Relaxed structures from a DFT study of one NO molecule in borophosphosilicate glass with three B and two P to 14 Si (modelled as Si28B6P4O75)

They can include metastable forms, forms that only their symmetry keeps from distorting, and reference structures, such as a clean host or a free molecule. Many lattices were held, and may come from another functional. Learned potentials proposed many of the starting structures, and made any amorphous part.

A cell of the film with one added NO (6 B, 1 N, 76 O, 4 P and 28 Si atoms, net moment 1 μB), relaxed in r2SCAN+rVV10:
115
Lattice="11.6022 -0.2262 0.2442 -0.2275 11.764 -0.137 0.246 -0.1383 11.7051" pbc="T T T"
O 1.107 9.841 -0.042
Si 5.828 8.45 0.155
O 4.827 9.665 0.471
O 5.224 7.012 0.613
O 9.751 3.609 0.719
O 8.117 10.777 0.742
O 2.588 3.45 0.762
Si 9.223 0.367 0.924
Si 10.239 5.131 0.963
O 7.199 8.627 1.003
O 2.307 7.923 1.157
O 4.788 0.472 1.343
O 0.16 5.438 1.251
P 1.707 9.255 1.258
B 7.878 9.69 1.529
Si 4.267 10.683 1.571
O 2.661 10.402 1.732
O 4.465 4.764 1.863
Si 5.409 6.083 1.932
P 3.041 4.119 1.968
O 6.942 5.538 1.965
O 9.308 5.879 2.037
O 0.545 2.01 2.151
O 0.485 9.326 2.226
B 0.945 5.901 2.268
N 0.991 0.972 2.432
B 8.048 6.183 2.448
O 9.428 0.829 2.486
O 2.164 5.298 2.536
O 8.318 9.668 2.816
O 5.024 10.375 2.954
O 3.157 3.157 3.202
O 0.519 6.841 3.167
O 5.056 6.914 3.265
O 7.891 7.147 3.39
Si 0.126 8.366 3.512
Si 8.603 8.508 3.911
P 9.06 0.815 4.009
O 7.497 0.976 4.024
O 10.173 8.26 4.045
O 5.225 2.143 4.455
O 9.528 2.228 4.534
Si 4.65 10.269 4.522
Si 3.741 2.738 4.661
O 3.066 10.46 4.67
O 9.38 11.48 4.656
Si 5.01 7.224 4.845
O 0.929 8.943 4.757
Si 6.293 1.138 5.125
O 5.054 8.821 5.086
O 2.85 1.58 5.336
O 0.288 1.933 5.266
O 5.447 11.442 5.292
O 1.389 5.096 5.426
O 3.623 6.63 5.413
O 7.926 8.742 5.363
O 3.767 4.037 5.623
Si 1.817 9.983 5.583
O 10.745 4.161 5.656
B 0.08 5.319 5.705
O 6.29 6.645 5.676
Si 10.556 2.559 5.767
Si 2.881 5.339 6.016
O 1.067 11.355 6.006
Si 1.468 1.197 6.088
Si 7.484 7.53 6.35
O 6.801 1.775 6.52
O 11.318 6.287 6.538
O 8.824 6.582 6.592
O 2.372 9.112 6.821
O 9.998 2.266 7.247
P 10.16 7.034 7.295
O 10.402 8.466 7.37
O 1.428 1.829 7.575
O 2.747 5.512 7.601
O 6.988 8.04 7.789
Si 6.76 1.465 8.11
O 4.486 8.525 8.335
Si 3.065 9.261 8.256
O 5.714 0.28 8.423
O 3.192 10.849 8.509
O 8.2 0.963 8.598
Si 9.657 1.634 8.686
O 10.07 6.32 8.698
Si 5.82 7.791 8.869
O 3.591 1.696 9.008
Si 2.041 2.151 9.04
O 6.362 2.771 8.981
Si 2.231 5.275 9.112
O 5.565 6.209 9.114
Si 4.318 0.272 9.22
O 10.633 0.461 9.157
O 1.952 3.713 9.333
O 0.844 6.021 9.374
O 2.089 8.637 9.378
O 0.309 10.61 9.557
O 9.712 2.783 9.843
B 4.72 5.511 9.938
Si 11.041 6.432 10.015
O 3.397 5.854 10.057
O 1.227 1.343 10.181
Si 0.843 9.252 10.184
O 6.331 8.38 10.278
Si 11.601 0.065 10.376
Si 6.19 3.209 10.541
O 11.261 7.948 10.517
O 5.157 4.421 10.609
O 4.518 0.033 10.804
O 7.624 3.667 11.14
O 10.313 5.675 11.215
Si 9.003 2.85 11.309
O 5.648 2.021 11.489
O 10.87 0.024 11.836
B 5.06 0.838 11.771
O 8.637 1.358 11.837

A cell of the film with one added NO (6 B, 1 N, 76 O, 4 P and 28 Si atoms, net moment 1 μB), relaxed in r2SCAN+rVV10:
115
Lattice="11.6022 -0.2262 0.2442 -0.2275 11.764 -0.137 0.246 -0.1383 11.7051" pbc="T T T"
O 1.102 9.836 -0.042
Si 5.821 8.454 0.156
O 4.811 9.664 0.464
O 5.219 7.016 0.614
O 9.748 3.62 0.72
O 2.561 3.431 0.795
O 8.107 10.787 0.755
Si 9.23 0.367 0.929
Si 10.233 5.141 0.965
O 7.186 8.639 1.011
O 0.155 5.458 1.249
O 2.291 7.917 1.165
O 4.777 0.468 1.341
P 1.696 9.252 1.261
B 7.865 9.7 1.54
Si 4.256 10.68 1.568
O 2.65 10.397 1.738
O 4.45 4.767 1.842
Si 5.401 6.081 1.93
N 0.591 2.102 2.029
P 3.03 4.123 1.985
O 6.934 5.537 1.966
O 9.3 5.885 2.041
O 1.07 1.06 2.24
O 0.471 9.328 2.226
B 0.938 5.911 2.272
B 8.038 6.186 2.45
O 9.456 0.823 2.492
O 2.155 5.305 2.542
O 8.303 9.674 2.828
O 5.018 10.368 2.948
O 3.169 3.179 3.227
O 0.512 6.845 3.178
O 5.044 6.9 3.268
O 7.878 7.152 3.389
Si 0.116 8.37 3.517
Si 8.592 8.51 3.916
P 9.066 0.813 4.012
O 7.503 0.979 4.011
O 10.162 8.263 4.047
O 5.231 2.145 4.463
O 9.53 2.227 4.537
Si 4.651 10.264 4.518
Si 3.749 2.741 4.68
O 3.068 10.458 4.675
O 9.372 11.479 4.669
Si 5.009 7.217 4.848
O 0.921 8.953 4.757
Si 6.303 1.134 5.119
O 5.054 8.815 5.081
O 2.854 1.577 5.34
O 0.293 1.928 5.261
O 5.455 11.437 5.281
O 1.397 5.087 5.44
O 3.625 6.624 5.424
O 7.921 8.737 5.371
Si 1.818 9.982 5.587
O 3.774 4.03 5.656
O 10.751 4.159 5.659
B 0.086 5.316 5.709
O 6.29 6.639 5.676
Si 10.562 2.557 5.767
Si 2.885 5.335 6.035
O 1.073 11.356 6.015
Si 1.47 1.198 6.092
Si 7.485 7.521 6.353
O 6.815 1.764 6.516
O 11.323 6.288 6.534
O 8.826 6.574 6.589
O 2.37 9.104 6.822
O 10.004 2.264 7.247
P 10.161 7.029 7.293
O 10.397 8.461 7.37
O 1.426 1.837 7.575
O 2.748 5.522 7.618
O 6.992 8.025 7.795
Si 6.766 1.46 8.107
O 4.49 8.518 8.331
Si 3.068 9.253 8.254
O 5.717 0.276 8.417
O 3.198 10.842 8.503
O 8.204 0.964 8.603
Si 9.662 1.632 8.687
O 10.074 6.312 8.695
Si 5.821 7.785 8.873
O 3.591 1.689 9.002
Si 2.042 2.149 9.041
O 6.359 2.766 8.976
Si 2.232 5.274 9.128
O 5.562 6.205 9.126
Si 4.321 0.267 9.214
O 10.637 0.456 9.152
O 1.961 3.71 9.341
O 0.841 6.011 9.392
O 2.095 8.632 9.38
O 0.321 10.609 9.55
O 9.721 2.778 9.847
B 4.718 5.506 9.949
Si 11.037 6.431 10.016
O 3.396 5.853 10.075
O 1.227 1.34 10.181
Si 0.847 9.249 10.181
O 6.331 8.38 10.281
Si 11.604 0.06 10.373
Si 6.19 3.202 10.537
O 11.26 7.95 10.506
O 5.152 4.41 10.61
O 4.521 0.029 10.798
O 7.625 3.662 11.133
O 10.299 5.688 11.219
Si 9.007 2.851 11.31
O 5.651 2.014 11.488
O 10.867 0.006 11.829
B 5.059 0.833 11.768
O 8.645 1.362 11.849

A cell of the film with one added NO (6 B, 1 N, 76 O, 4 P and 28 Si atoms, net moment 1 μB), relaxed in r2SCAN+rVV10:
115
Lattice="11.6022 -0.2262 0.2442 -0.2275 11.764 -0.137 0.246 -0.1383 11.7051" pbc="T T T"
O 1.502 8.84 -0.016
Si 5.823 8.546 0.093
O 10.734 0.473 0.337
O 8.353 1.544 0.297
O 4.813 9.784 0.31
O 9.823 3.635 0.632
O 5.197 7.126 0.569
O 8.302 10.812 0.724
O 2.542 3.293 0.876
Si 10.232 5.162 0.94
O 7.181 8.749 0.942
Si 9.283 0.463 1.048
O 0.165 5.473 1.207
O 4.788 0.583 1.292
P 1.924 9.13 1.444
O 2.579 10.558 1.438
Si 4.22 10.785 1.419
B 7.913 9.759 1.492
O 4.392 4.833 1.64
O 6.922 5.574 1.798
Si 5.381 6.111 1.823
P 3.053 4.094 1.974
O 2.786 8.096 2.018
O 9.287 5.806 2.067
O 0.551 9.289 2.189
B 0.919 5.855 2.281
B 8.01 6.171 2.375
O 9.457 0.85 2.624
O 2.123 5.232 2.55
O 8.273 9.713 2.801
O 4.947 10.409 2.803
O 0.488 6.802 3.164
O 5.079 6.782 3.24
O 3.373 3.266 3.264
O 7.832 7.166 3.287
Si 0.102 8.338 3.474
Si 8.563 8.506 3.835
O 10.136 8.247 3.911
P 9.023 0.766 4.121
O 7.457 0.892 4.054
Si 4.525 10.25 4.349
O 2.93 10.437 4.41
O 5.293 2.213 4.688
O 9.442 2.169 4.713
Si 3.788 2.784 4.757
N 7.531 4.453 4.754
Si 4.936 7.208 4.772
O 0.822 8.915 4.771
O 9.334 11.417 4.755
O 4.944 8.813 4.917
Si 6.276 1.035 5.185
O 0.291 1.92 5.195
O 5.276 11.395 5.207
O 2.856 1.577 5.281
O 3.54 6.603 5.309
O 7.906 8.745 5.29
O 1.287 5.05 5.452
Si 1.784 9.987 5.462
O 6.207 6.717 5.679
O 3.668 4.037 5.776
Si 10.536 2.418 5.909
O 7.494 4.066 5.851
O 1.06 11.354 5.935
Si 1.471 1.192 6.024
O 10.671 4.031 5.994
Si 2.779 5.379 6.015
B 11.591 5.022 6.055
Si 7.425 7.595 6.317
O 11.215 6.279 6.49
O 6.938 1.436 6.594
O 8.731 6.616 6.624
O 2.506 9.203 6.667
O 10.083 1.875 7.348
P 10.096 7.048 7.284
O 10.351 8.477 7.342
O 1.399 1.808 7.516
O 2.619 5.749 7.568
O 6.936 8.203 7.716
Si 6.861 1.235 8.192
Si 3.029 9.372 8.165
O 4.466 8.702 8.374
O 5.699 0.175 8.55
O 3.064 10.955 8.489
O 8.257 0.658 8.743
O 10.058 6.332 8.692
Si 9.739 1.294 8.809
Si 5.798 7.913 8.813
O 3.613 1.789 8.862
Si 2.05 2.219 8.937
O 6.526 2.639 8.929
O 5.513 6.324 8.961
Si 2.196 5.37 9.08
O 1.961 8.688 9.15
Si 4.241 0.339 9.209
O 1.935 3.791 9.154
O 10.741 0.157 9.368
O 0.827 6.078 9.507
B 4.749 5.553 9.792
O 9.778 2.522 9.883
O 3.42 5.842 10.014
Si 10.996 6.512 10.023
O 1.288 1.466 10.145
O 6.377 8.408 10.226
Si 0.964 9.127 10.322
O 0.655 10.682 10.343
Si 6.275 3.218 10.428
O 5.272 4.454 10.377
O 11.201 8.06 10.432
Si 11.76 0.118 10.634
O 4.312 0.207 10.815
O 7.706 3.671 11.041
O 10.255 5.802 11.248
Si 9.04 2.804 11.305
O 5.65 2.103 11.412
B 4.985 0.974 11.732

A cell of the film with one added NO (6 B, 1 N, 76 O, 4 P and 28 Si atoms, net moment 1 μB), relaxed in r2SCAN+rVV10:
115
Lattice="11.6022 -0.2262 0.2442 -0.2275 11.764 -0.137 0.246 -0.1383 11.7051" pbc="T T T"
O 1.493 8.856 -0.021
Si 5.823 8.52 0.106
O 10.717 0.445 0.323
O 8.347 1.536 0.289
O 4.812 9.756 0.323
O 9.822 3.628 0.628
O 5.205 7.097 0.583
O 8.277 10.803 0.733
O 2.534 3.322 0.857
Si 10.227 5.154 0.944
Si 9.271 0.45 1.042
O 7.183 8.726 0.953
O 0.16 5.469 1.209
O 4.804 0.568 1.278
P 1.92 9.139 1.438
O 2.584 10.564 1.435
Si 4.227 10.775 1.418
B 7.901 9.745 1.502
O 4.399 4.814 1.686
O 6.92 5.553 1.844
Si 5.382 6.099 1.852
P 3.038 4.098 1.976
O 2.778 8.101 2.009
O 9.286 5.789 2.079
O 0.552 9.305 2.188
B 0.914 5.864 2.277
B 8.014 6.157 2.402
O 2.122 5.249 2.547
O 9.464 0.84 2.615
O 8.257 9.703 2.812
O 4.952 10.411 2.806
O 0.48 6.814 3.155
O 3.309 3.245 3.261
O 5.078 6.802 3.253
O 7.847 7.149 3.319
Si 0.105 8.351 3.471
O 10.14 8.265 3.914
Si 8.564 8.504 3.85
O 7.458 0.92 4.033
P 9.023 0.773 4.111
Si 4.535 10.265 4.354
O 2.939 10.449 4.418
O 5.282 2.231 4.643
O 9.462 2.171 4.693
Si 3.773 2.79 4.748
O 7.47 4.334 4.768
Si 4.939 7.226 4.787
O 0.831 8.922 4.768
O 9.309 11.42 4.754
O 4.955 8.832 4.931
Si 6.272 1.066 5.156
O 0.302 1.923 5.198
O 5.287 11.421 5.197
O 2.867 1.579 5.306
O 3.542 6.626 5.325
O 7.914 8.745 5.308
O 1.297 5.07 5.437
Si 1.792 9.99 5.465
O 6.2 6.73 5.698
O 3.674 4.052 5.756
Si 10.545 2.43 5.893
N 7.593 4.148 5.913
O 1.066 11.354 5.943
Si 1.475 1.193 6.035
O 10.684 4.043 5.961
B 11.601 5.034 6.041
Si 2.784 5.391 6.014
Si 7.428 7.592 6.33
O 11.221 6.283 6.494
O 6.922 1.508 6.563
O 8.732 6.601 6.623
O 2.512 9.196 6.665
O 10.093 1.902 7.339
P 10.095 7.039 7.29
O 10.336 8.47 7.352
O 1.395 1.806 7.527
O 2.613 5.737 7.571
O 6.953 8.192 7.737
Si 6.854 1.268 8.159
Si 3.037 9.361 8.163
O 4.474 8.69 8.375
O 5.696 0.197 8.491
O 3.075 10.945 8.481
O 8.25 0.679 8.697
O 10.057 6.317 8.694
Si 9.733 1.308 8.789
Si 5.803 7.898 8.82
O 3.607 1.782 8.879
O 6.519 2.654 8.926
Si 2.045 2.214 8.95
O 5.513 6.31 8.962
Si 2.194 5.364 9.085
O 1.967 8.679 9.146
Si 4.254 0.334 9.19
O 1.936 3.785 9.167
O 10.727 0.164 9.351
O 0.823 6.068 9.516
B 4.745 5.547 9.799
O 9.766 2.525 9.876
O 3.418 5.844 10.016
Si 10.992 6.502 10.028
O 1.273 1.463 10.151
O 6.375 8.384 10.239
Si 0.96 9.124 10.309
O 0.644 10.678 10.307
Si 6.273 3.221 10.43
O 5.262 4.451 10.394
O 11.199 8.053 10.424
Si 11.744 0.111 10.618
O 4.365 0.177 10.791
O 7.704 3.672 11.046
Si 9.035 2.799 11.303
O 10.247 5.803 11.257
O 5.656 2.098 11.409
B 5.012 0.955 11.717

A cell of the film with one added NO (6 B, 1 N, 76 O, 4 P and 28 Si atoms, net moment 1 μB), relaxed in r2SCAN+rVV10:
115
Lattice="11.6022 -0.2262 0.2442 -0.2275 11.764 -0.137 0.246 -0.1383 11.7051" pbc="T T T"
O 1.118 9.898 -0.031
Si 5.742 8.448 0.184
O 4.724 9.645 0.509
O 5.176 6.998 0.645
O 2.529 3.483 0.74
O 9.722 3.624 0.758
O 8.085 10.8 0.799
Si 9.231 0.363 0.94
Si 10.236 5.144 0.952
O 7.122 8.663 1.011
O 2.279 7.956 1.175
O 4.736 0.469 1.31
O 0.14 5.444 1.284
P 1.67 9.284 1.279
B 7.824 9.701 1.56
Si 4.207 10.699 1.595
O 2.6 10.431 1.809
O 4.438 4.733 1.884
P 3.001 4.104 1.963
O 6.923 5.531 1.96
O 9.28 5.955 1.958
Si 5.381 6.054 1.952
O 0.412 9.324 2.203
B 0.93 5.903 2.298
B 8.025 6.197 2.426
O 9.499 0.833 2.494
O 2.143 5.286 2.565
O 8.272 9.648 2.843
O 4.991 10.416 2.967
O 3.103 3.097 3.164
O 0.515 6.851 3.193
O 5.041 6.873 3.295
O 7.871 7.127 3.403
Si 0.099 8.377 3.513
Si 8.577 8.491 3.932
P 9.088 0.819 4.009
O 7.524 0.991 3.988
O 10.149 8.251 4.066
O 5.22 2.105 4.381
Si 4.668 10.279 4.544
O 9.542 2.229 4.551
Si 3.744 2.716 4.612
O 0.931 8.99 4.719
O 9.377 11.477 4.667
O 3.093 10.476 4.754
Si 5.013 7.217 4.868
Si 6.312 1.146 5.084
O 5.074 8.819 5.071
O 0.319 1.95 5.246
O 2.87 1.58 5.346
O 5.502 11.442 5.29
O 7.911 8.726 5.388
O 3.81 4.047 5.524
O 1.415 5.098 5.458
O 3.626 6.648 5.463
O 10.771 4.185 5.61
Si 1.805 9.992 5.604
B 0.102 5.334 5.7
O 6.287 6.635 5.706
Si 10.591 2.584 5.758
Si 2.92 5.312 6.014
O 1.06 11.371 6.018
Si 1.48 1.209 6.092
Si 7.483 7.515 6.38
O 6.794 1.833 6.468
O 11.332 6.299 6.531
O 8.834 6.578 6.602
O 2.293 9.084 6.846
O 10.079 2.329 7.262
P 10.174 7.052 7.283
O 10.409 8.486 7.326
O 1.438 1.848 7.576
O 2.844 5.375 7.609
O 6.997 8.007 7.83
Si 6.769 1.526 8.06
Si 3.074 9.246 8.235
O 4.475 8.467 8.26
O 5.75 0.319 8.374
O 3.256 10.837 8.428
O 8.221 1.063 8.537
Si 9.693 1.675 8.682
O 10.093 6.366 8.698
O 6.342 2.813 8.948
Si 5.792 7.762 8.872
O 3.597 1.675 9.006
O 10.633 0.462 9.137
Si 2.047 2.127 9.052
Si 2.26 5.225 9.106
O 5.568 6.18 9.134
Si 4.358 0.263 9.174
O 0.877 6.01 9.262
O 1.946 3.68 9.393
O 2.152 8.671 9.424
N 8.308 10.191 9.541
O 0.282 10.572 9.54
O 8.987 9.29 9.832
O 9.758 2.783 9.877
B 4.718 5.491 9.96
Si 11.097 6.414 9.991
O 3.395 5.84 10.067
O 1.234 1.29 10.171
Si 0.878 9.254 10.204
O 6.212 8.38 10.301
Si 11.59 0.037 10.361
Si 6.188 3.2 10.525
O 5.149 4.405 10.64
O 11.356 7.894 10.566
O 4.567 -0.014 10.752
O 7.627 3.65 11.119
O 10.38 5.615 11.168
Si 9.01 2.848 11.325
O 5.654 1.99 11.45
B 5.063 0.807 11.729
O 10.856 -0.008 11.821
O 8.646 1.36 11.86

A cell of the film with one added NO (6 B, 1 N, 76 O, 4 P and 28 Si atoms, net moment 1 μB), relaxed in r2SCAN+rVV10:
115
Lattice="11.6022 -0.2262 0.2442 -0.2275 11.764 -0.137 0.246 -0.1383 11.7051" pbc="T T T"
O 1.099 9.877 -0.023
Si 5.756 8.445 0.176
O 4.743 9.645 0.505
O 5.185 6.997 0.638
O 2.527 3.482 0.748
O 9.725 3.629 0.766
O 8.114 10.788 0.778
Si 9.251 0.36 0.945
Si 10.239 5.148 0.962
O 7.138 8.658 1.001
O 2.28 7.947 1.182
O 4.747 0.465 1.317
O 0.142 5.447 1.294
P 1.671 9.275 1.283
B 7.839 9.697 1.548
Si 4.215 10.692 1.592
O 2.607 10.426 1.794
O 4.439 4.734 1.885
Si 5.382 6.055 1.946
P 3.002 4.105 1.968
O 6.923 5.528 1.96
O 9.281 5.953 1.97
O 0.426 9.325 2.222
B 0.934 5.904 2.307
B 8.023 6.197 2.427
O 9.493 0.826 2.504
O 2.147 5.287 2.573
O 8.273 9.653 2.838
O 4.99 10.407 2.969
O 3.108 3.101 3.171
O 0.519 6.849 3.206
O 5.036 6.882 3.283
O 7.863 7.135 3.396
Si 0.098 8.374 3.525
Si 8.573 8.493 3.928
P 9.084 0.811 4.021
O 7.521 0.982 4.003
O 10.145 8.248 4.061
O 5.221 2.109 4.39
Si 4.661 10.273 4.545
O 9.539 2.221 4.563
Si 3.744 2.717 4.62
O 0.912 8.984 4.745
O 3.084 10.459 4.748
O 9.375 11.468 4.676
Si 5.009 7.215 4.858
Si 6.305 1.143 5.095
O 5.075 8.815 5.075
O 0.32 1.946 5.244
O 2.871 1.575 5.347
O 5.486 11.441 5.295
O 7.911 8.717 5.388
O 3.803 4.044 5.539
O 1.411 5.098 5.467
O 3.622 6.646 5.45
O 10.769 4.183 5.613
Si 1.801 9.986 5.613
B 0.098 5.335 5.703
O 6.283 6.622 5.687
Si 10.594 2.581 5.763
Si 2.918 5.317 6.018
O 1.062 11.368 6.024
Si 1.481 1.207 6.093
Si 7.479 7.496 6.368
O 6.786 1.828 6.48
O 11.325 6.303 6.531
O 8.827 6.556 6.593
O 2.294 9.081 6.855
O 10.093 2.327 7.271
P 10.158 7.032 7.291
O 10.371 8.47 7.359
O 1.434 1.847 7.576
O 2.845 5.402 7.613
O 6.993 7.977 7.82
Si 6.766 1.54 8.075
Si 3.081 9.239 8.241
O 4.479 8.454 8.259
O 5.763 0.322 8.404
O 3.273 10.83 8.429
O 8.221 1.097 8.559
Si 9.703 1.687 8.695
O 10.085 6.329 8.697
Si 5.795 7.746 8.871
O 3.597 1.671 8.998
Si 2.049 2.13 9.049
O 6.326 2.829 8.954
Si 2.261 5.234 9.108
O 5.566 6.166 9.14
Si 4.359 0.261 9.182
O 10.627 0.465 9.161
O 8.206 10.194 9.203
O 0.876 6.011 9.272
O 1.956 3.685 9.38
O 2.162 8.667 9.434
O 0.323 10.59 9.537
N 8.97 9.493 9.731
O 9.776 2.8 9.885
B 4.717 5.487 9.975
Si 11.09 6.414 9.989
O 3.394 5.837 10.079
O 1.235 1.306 10.175
Si 0.879 9.254 10.199
O 6.222 8.372 10.293
Si 11.601 0.04 10.37
Si 6.188 3.203 10.535
O 11.341 7.908 10.53
O 5.152 4.409 10.667
O 4.547 -0.009 10.764
O 7.632 3.641 11.124
O 10.383 5.63 11.183
Si 9.02 2.849 11.329
O 5.657 1.985 11.453
B 5.06 0.806 11.738
O 10.883 -0.006 11.838
O 8.669 1.354 11.856

A cell of the film with one added NO (6 B, 1 N, 76 O, 4 P and 28 Si atoms, net moment 1 μB), relaxed in r2SCAN+rVV10:
115
Lattice="11.6022 -0.2262 0.2442 -0.2275 11.764 -0.137 0.246 -0.1383 11.7051" pbc="T T T"
O 1.508 8.83 -0.02
Si 5.826 8.566 0.083
O 10.755 0.504 0.347
O 8.354 1.541 0.278
O 4.817 9.803 0.312
O 9.809 3.636 0.631
O 5.205 7.146 0.567
O 8.341 10.819 0.715
O 2.538 3.258 0.933
Si 10.21 5.164 0.94
O 7.194 8.77 0.916
Si 9.297 0.481 1.046
O 0.143 5.482 1.209
O 4.765 0.585 1.332
P 1.916 9.116 1.445
O 2.572 10.543 1.446
Si 4.211 10.78 1.435
B 7.926 9.773 1.476
O 4.355 4.87 1.615
O 6.895 5.571 1.822
Si 5.36 6.132 1.825
P 3.047 4.102 1.999
O 2.772 8.079 2.023
O 9.262 5.803 2.069
O 0.539 9.277 2.18
B 0.895 5.855 2.288
B 7.989 6.181 2.375
O 9.434 0.889 2.621
O 2.094 5.225 2.564
O 8.263 9.729 2.793
O 4.938 10.383 2.813
O 0.465 6.8 3.175
O 5.058 6.8 3.242
O 3.424 3.325 3.304
O 7.816 7.183 3.278
Si 0.086 8.34 3.473
Si 8.548 8.523 3.828
O 10.119 8.255 3.908
P 9.021 0.788 4.125
O 7.452 0.886 4.081
Si 4.509 10.245 4.359
O 2.914 10.439 4.409
O 5.306 2.231 4.745
O 9.425 2.193 4.724
O 9.358 11.439 4.737
Si 3.798 2.797 4.792
Si 4.931 7.207 4.781
O 0.804 8.925 4.768
O 4.92 8.811 4.943
Si 6.274 1.029 5.214
O 0.286 1.951 5.194
O 5.254 11.397 5.208
O 2.849 1.581 5.261
O 3.545 6.583 5.323
O 7.888 8.77 5.281
O 1.284 5.038 5.466
Si 1.763 10 5.46
O 6.218 6.719 5.664
O 3.656 4.024 5.839
Si 10.525 2.432 5.917
O 1.041 11.371 5.922
Si 1.464 1.208 6.013
O 10.656 4.047 6.021
Si 2.771 5.375 6.041
O 7.278 4.084 6.137
B 11.591 5.027 6.069
Si 7.424 7.607 6.305
O 11.233 6.295 6.491
O 6.926 1.378 6.642
O 8.763 6.667 6.594
O 2.48 9.223 6.672
N 7.648 4.315 7.218
O 10.082 1.859 7.349
P 10.121 7.075 7.283
O 10.395 8.5 7.359
O 1.408 1.819 7.508
O 2.592 5.771 7.586
O 6.932 8.194 7.711
Si 6.858 1.167 8.237
Si 3.011 9.355 8.169
O 4.447 8.673 8.35
O 3.057 10.927 8.54
O 5.708 0.099 8.608
O 10.059 6.344 8.684
O 8.274 0.628 8.772
Si 9.745 1.292 8.815
O 3.633 1.758 8.84
Si 5.788 7.908 8.804
Si 2.075 2.208 8.928
O 6.492 2.563 8.976
O 5.513 6.321 8.972
Si 2.191 5.367 9.097
O 1.941 8.665 9.147
Si 4.242 0.313 9.242
O 1.976 3.78 9.159
O 10.76 0.169 9.38
O 0.808 6.043 9.536
B 4.742 5.55 9.796
O 9.773 2.534 9.874
O 3.416 5.851 10.026
Si 10.983 6.503 10.029
O 1.321 1.453 10.14
O 6.358 8.427 10.213
Si 0.956 9.117 10.327
O 5.253 4.436 10.362
O 11.194 8.048 10.446
O 0.645 10.673 10.36
Si 6.255 3.202 10.453
Si 11.777 0.123 10.645
O 4.291 0.234 10.851
O 7.693 3.669 11.039
O 10.222 5.801 11.247
Si 9.032 2.807 11.296
O 5.632 2.123 11.477
B 4.962 0.991 11.778

A cell of the film with one added NO (6 B, 1 N, 76 O, 4 P and 28 Si atoms, net moment 1 μB), relaxed in r2SCAN+rVV10:
115
Lattice="11.6022 -0.2262 0.2442 -0.2275 11.764 -0.137 0.246 -0.1383 11.7051" pbc="T T T"
O 1.516 8.848 -0.029
Si 5.834 8.548 0.091
O 10.736 0.505 0.338
O 8.333 1.542 0.288
O 4.823 9.782 0.322
O 9.795 3.63 0.643
O 5.219 7.127 0.576
O 8.325 10.821 0.714
O 2.534 3.292 0.893
Si 10.209 5.158 0.939
O 7.203 8.758 0.922
Si 9.284 0.482 1.048
O 0.145 5.473 1.199
O 4.775 0.57 1.332
P 1.92 9.117 1.44
Si 4.223 10.767 1.441
B 7.928 9.769 1.477
O 2.583 10.541 1.454
O 4.374 4.853 1.642
O 6.91 5.564 1.845
Si 5.373 6.12 1.839
P 3.041 4.106 1.983
O 2.77 8.073 2.012
O 9.276 5.816 2.069
O 0.542 9.281 2.173
B 0.897 5.858 2.275
B 8.003 6.184 2.388
O 2.102 5.241 2.547
O 9.439 0.886 2.623
O 8.274 9.732 2.791
O 4.952 10.374 2.82
O 0.458 6.802 3.158
O 5.068 6.803 3.249
O 3.37 3.297 3.281
O 7.832 7.188 3.289
Si 0.095 8.343 3.469
Si 8.56 8.533 3.832
O 10.131 8.272 3.921
P 9.017 0.799 4.125
O 7.45 0.901 4.071
Si 4.528 10.242 4.368
O 2.933 10.441 4.42
O 5.28 2.213 4.691
O 9.42 2.206 4.723
O 9.346 11.452 4.748
Si 3.777 2.785 4.767
Si 4.952 7.206 4.79
O 0.829 8.918 4.758
O 4.942 8.81 4.955
Si 6.265 1.042 5.196
O 0.275 1.936 5.202
O 5.277 11.396 5.214
O 2.839 1.573 5.263
O 3.572 6.586 5.342
O 7.895 8.793 5.281
O 1.295 5.065 5.433
Si 1.777 9.994 5.462
O 6.248 6.72 5.666
O 3.65 4.018 5.808
Si 10.525 2.447 5.912
O 1.046 11.36 5.928
Si 1.458 1.199 6.02
O 10.678 4.058 5.989
B 11.603 5.044 6.045
Si 2.779 5.372 6.029
Si 7.438 7.633 6.309
N 6.958 4.154 6.388
O 11.241 6.305 6.483
O 6.899 1.439 6.623
O 8.776 6.7 6.602
O 2.494 9.215 6.672
O 7.827 4.252 7.16
P 10.14 7.087 7.287
O 10.073 1.902 7.352
O 10.43 8.508 7.376
O 1.406 1.815 7.514
O 2.584 5.745 7.577
O 6.924 8.215 7.71
Si 6.844 1.175 8.216
Si 3.006 9.347 8.176
O 4.439 8.663 8.376
O 3.05 10.918 8.55
O 5.697 0.093 8.555
O 8.265 0.627 8.726
O 10.071 6.343 8.68
Si 9.73 1.303 8.806
Si 5.79 7.905 8.809
O 3.628 1.748 8.852
Si 2.072 2.202 8.936
O 6.484 2.542 9.002
O 5.531 6.311 8.96
Si 2.193 5.359 9.095
O 1.918 8.661 9.137
Si 4.248 0.303 9.232
O 1.981 3.773 9.174
O 10.746 0.181 9.368
O 0.814 6.039 9.538
B 4.747 5.547 9.782
O 9.741 2.533 9.879
O 3.424 5.863 10.006
Si 10.986 6.492 10.031
O 1.31 1.446 10.143
O 6.365 8.409 10.22
Si 0.944 9.116 10.324
O 0.617 10.668 10.348
O 5.244 4.432 10.356
Si 6.244 3.199 10.466
O 11.189 8.033 10.467
Si 11.759 0.123 10.636
O 4.34 0.214 10.838
O 7.677 3.676 11.054
O 10.219 5.778 11.237
Si 9.013 2.808 11.307
O 5.617 2.134 11.502
B 4.978 0.98 11.78
